Relaxed structures: Pm-3m LuMg(110) on Cmc21 Gd3GaO6(110)

2 cells of LuMg(110) on 1 of Gd3GaO6(110), with [1-10] along [001]; the film is strained by +3.9% and −3.8% in the plane and +0.5% along its normal. The learned potential PET-MAD placed the film on the substrate, for up to three pairs of terminations. DFT then relaxed up to 6 Å on each side of the interface, with the rest of the substrate held and the rest of the film rigid, and the same atoms of each slab alone.

The interface (6 Ga, 18 Gd, 10 Lu, 10 Mg and 36 O atoms), relaxed in r2SCAN+rVV10:
80
Lattice="5.4484 0 0 0 7.1407 0 0 0 46.08" pbc="T T F"
O 1.18 6.855 6.918
O 1.304 2.862 7.169
Gd 0.459 4.82 7.196
Ga 0.491 1.279 7.649
O 4.146 1.398 7.968
O 4.213 4.799 8.439
Gd 2.949 6.745 8.544
O 1.555 4.996 9.003
Gd 2.767 3.044 9.074
O 1.464 1.11 9.32
O 4.154 6.877 10.425
Gd 0.008 4.856 10.606
O 4.22 2.964 10.809
O 1.492 3.222 11.096
Gd 0.26 1.367 11.207
O 1.312 6.468 11.817
Ga 3.138 6.652 11.954
O 4.097 5.167 12.565
Gd 2.968 3.183 12.686
O 3.892 0.855 13.026
O 1.168 1.53 13.565
Gd 0.243 6.341 13.904
O 1.372 4.358 14.025
Ga 0.413 2.873 14.636
O 4.043 3.081 14.803
Gd 2.968 1.04 15.372
O 4.209 6.309 15.555
O 1.485 6.579 15.771
Gd 2.716 4.657 16.06
O 1.372 2.607 16.22
O 4.097 1.363 17.333
Gd 5.44 6.453 17.493
O 4.209 4.531 17.782
O 1.485 4.802 17.998
Gd 0.243 2.929 18.181
O 1.318 0.888 18.75
Ga 3.138 1.097 18.917
O 4.097 6.752 19.528
Gd 2.968 4.769 19.649
O 3.892 2.44 19.989
O 1.168 3.115 20.527
Gd 0.243 0.786 20.867
O 1.372 5.944 20.988
Ga 0.413 4.453 21.571
O 4.051 4.648 21.798
Gd 2.979 2.634 22.44
O 4.199 0.764 22.505
O 1.46 1.033 22.76
Gd 2.699 6.258 23.006
O 1.37 4.188 23.148
Gd 0.004 0.913 24.467
O 3.933 2.785 24.536
O 4.25 6.133 24.657
O 1.514 6.403 24.992
Gd 0.244 4.455 25.082
O 0.979 2.424 25.835
Ga 2.846 3.077 26.222
Gd 3.097 6.259 26.473
O 4.843 0.451 27.433
O 5.023 4.56 27.354
Lu 0.273 2.393 27.829
Lu 0.236 6.074 28.65
Mg 3.162 4.107 28.809
Mg 3.133 1.003 28.867
Mg 0.036 0.877 31.235
Mg 0.036 4.189 31.224
Lu 2.807 6.096 31.229
Lu 2.756 2.545 31.481
Mg 3.155 0.751 33.976
Lu 0.43 2.536 33.976
Mg 3.155 4.321 33.976
Lu 0.43 6.106 33.976
Mg 0.429 0.75 36.532
Mg 0.429 4.32 36.532
Lu 3.15 2.535 36.684
Lu 3.15 6.105 36.684
Lu 0.42 2.537 39.081
Lu 0.42 6.107 39.081
Mg 3.142 0.751 39.347
Mg 3.142 4.321 39.347

The slab of Cmc21 Gd3GaO6(110) alone (6 Ga, 18 Gd and 36 O atoms), relaxed in r2SCAN+rVV10:
60
Lattice="5.4484 0 0 0 7.1407 0 0 0 33.6" pbc="T T F"
O 1.18 6.855 6.943
O 1.304 2.862 7.194
Gd 0.459 4.82 7.221
Ga 0.491 1.279 7.674
O 4.146 1.398 7.993
O 4.213 4.799 8.464
Gd 2.949 6.745 8.569
O 1.555 4.996 9.028
Gd 2.767 3.044 9.099
O 1.464 1.11 9.345
O 4.154 6.877 10.45
Gd 0.008 4.856 10.631
O 4.22 2.964 10.834
O 1.492 3.222 11.121
Gd 0.26 1.367 11.232
O 1.312 6.468 11.842
Ga 3.138 6.652 11.98
O 4.097 5.167 12.59
Gd 2.968 3.183 12.711
O 3.892 0.855 13.051
O 1.168 1.53 13.59
Gd 0.243 6.341 13.929
O 1.372 4.358 14.051
Ga 0.413 2.873 14.661
O 4.043 3.081 14.828
Gd 2.968 1.04 15.397
O 4.209 6.309 15.58
O 1.485 6.579 15.796
Gd 2.716 4.657 16.085
O 1.372 2.607 16.245
O 4.097 1.363 17.358
Gd 5.44 6.453 17.518
O 4.209 4.531 17.807
O 1.485 4.802 18.023
Gd 0.243 2.929 18.206
O 1.318 0.888 18.776
Ga 3.138 1.097 18.942
O 4.097 6.752 19.553
Gd 2.968 4.769 19.674
O 3.892 2.44 20.014
O 1.168 3.115 20.552
Gd 0.243 0.786 20.892
O 1.372 5.944 21.013
Ga 0.409 4.462 21.598
O 4.044 4.663 21.794
Gd 2.974 2.611 22.387
O 4.215 0.747 22.538
O 1.487 0.997 22.791
Gd 2.716 6.242 23.033
O 1.376 4.221 23.165
O 4.142 2.88 24.319
Gd 0.025 0.935 24.552
O 4.249 6.136 24.688
Gd 0.213 4.37 25.103
O 1.484 6.313 25.173
O 1.422 2.55 25.682
Ga 3.211 2.697 26.009
O 4.048 1.135 26.513
Gd 3.139 6.317 26.507
O 3.899 4.257 26.753

The strained slab of Pm-3m LuMg(110) alone (10 Lu and 10 Mg atoms), relaxed in r2SCAN+rVV10:
20
Lattice="5.4484 0 0 0 7.1407 0 0 0 24" pbc="T T F"
Mg 2.779 0.735 6.492
Mg 2.779 4.306 6.492
Lu 0.054 2.521 6.896
Lu 0.054 6.091 6.896
Lu 2.781 2.521 9.196
Lu 2.781 6.091 9.196
Mg 0.057 0.735 9.444
Mg 0.057 4.306 9.444
Mg 2.784 0.736 12.003
Lu 0.06 2.521 12.003
Mg 2.784 4.306 12.003
Lu 0.06 6.091 12.003
Mg 0.058 0.735 14.559
Mg 0.058 4.305 14.559
Lu 2.779 2.519 14.711
Lu 2.779 6.09 14.711
Lu 0.049 2.521 17.108
Lu 0.049 6.092 17.108
Mg 2.772 0.736 17.374
Mg 2.772 4.306 17.374
